Relaxed structures from a DFT study of a free-standing (11-20) film of 10 cation layers cut from wurtzite (P63mc) ZnO; with 1 HCl taken up on each face per 29 Å² cell

They can include metastable forms, forms that only their symmetry keeps from distorting, and reference structures, such as a clean host or a free molecule. Many lattices were held, and may come from another functional. Learned potentials proposed many of the starting structures, and made any amorphous part.

A film (2 Cl, 2 H, 20 O and 20 Zn atoms), relaxed in r2SCAN+rVV10:
44
Lattice="5.2 0 0 0 5.5957 0 0 0 32" pbc="T T F"
Cl 1.394 5.125 7.021
H 4.98 4.222 7.93
Zn 2.494 3.937 8.555
O 4.496 3.764 8.662
Zn 0.169 1.977 8.842
O 2.006 2.121 8.783
Zn 2.59 1.045 10.237
O 4.568 0.973 10.253
Zn 0.032 4.733 10.322
O 1.984 4.777 10.31
Zn 0.002 1.885 11.918
O 1.967 1.906 11.93
O 4.568 3.748 11.868
Zn 2.584 3.768 11.872
Zn 2.582 0.942 13.515
O 4.561 0.934 13.502
O 1.962 4.673 13.516
Zn 5.189 4.665 13.506
O 1.958 1.862 15.143
Zn 5.184 1.859 15.128
Zn 2.579 3.727 15.123
O 4.556 3.724 15.109
O 4.556 0.923 16.737
O 1.954 4.656 16.743
Zn 5.179 4.655 16.725
Zn 2.58 0.926 16.756
O 4.552 3.714 18.336
Zn 5.185 1.848 18.359
O 1.96 1.853 18.376
Zn 2.575 3.718 18.353
Zn 5.178 4.66 19.926
Zn 2.59 0.932 20.009
O 4.563 0.922 19.967
O 1.954 4.657 19.977
Zn 2.59 3.689 21.549
Zn 5.183 1.834 21.642
O 1.951 1.855 21.612
O 4.557 3.697 21.561
Zn 0.003 4.833 22.951
O 4.469 0.898 23.147
O 1.948 4.747 23.162
Zn 2.606 1.117 23.379
H 2.075 4.132 23.93
Cl 1.791 2.386 24.979

A film (2 Cl, 2 H, 20 O and 20 Zn atoms), relaxed in r2SCAN+rVV10:
44
Lattice="5.2 0 0 0 5.5957 0 0 0 31.8" pbc="T T F"
Cl 1.421 5.142 6.988
H 5.007 4.235 7.894
Zn 2.523 3.951 8.52
O 4.524 3.777 8.626
O 2.035 2.134 8.746
Zn 0.198 1.99 8.804
O 4.599 0.985 10.215
Zn 2.622 1.057 10.199
Zn 0.063 4.745 10.287
O 2.015 4.789 10.277
Zn 2.621 3.779 11.838
O 4.605 3.759 11.835
Zn 0.038 1.895 11.881
O 2.004 1.917 11.894
O 4.602 0.941 13.464
Zn 2.624 0.952 13.476
Zn 0.031 4.672 13.476
O 2.004 4.682 13.485
Zn 0.028 1.865 15.09
O 2.002 1.871 15.104
Zn 2.626 3.735 15.089
O 4.602 3.73 15.08
Zn 2.628 0.925 16.706
O 4.601 0.919 16.691
Zn 0.025 4.65 16.708
O 2.002 4.656 16.717
Zn 0.021 1.838 18.32
O 1.999 1.849 18.332
Zn 2.628 3.714 18.321
O 4.6 3.704 18.311
Zn 2.632 0.893 19.915
O 4.597 0.873 19.902
Zn 0.013 4.605 19.96
O 1.997 4.626 19.962
Zn 2.648 3.638 21.511
O 4.601 3.597 21.52
Zn 0.009 1.734 21.598
O 1.987 1.802 21.58
Zn 2.782 0.795 22.992
O 4.62 0.657 23.05
O 1.91 4.606 23.172
Zn 5.108 4.436 23.278
H 2.393 4.148 23.905
Cl 4.009 3.246 24.812
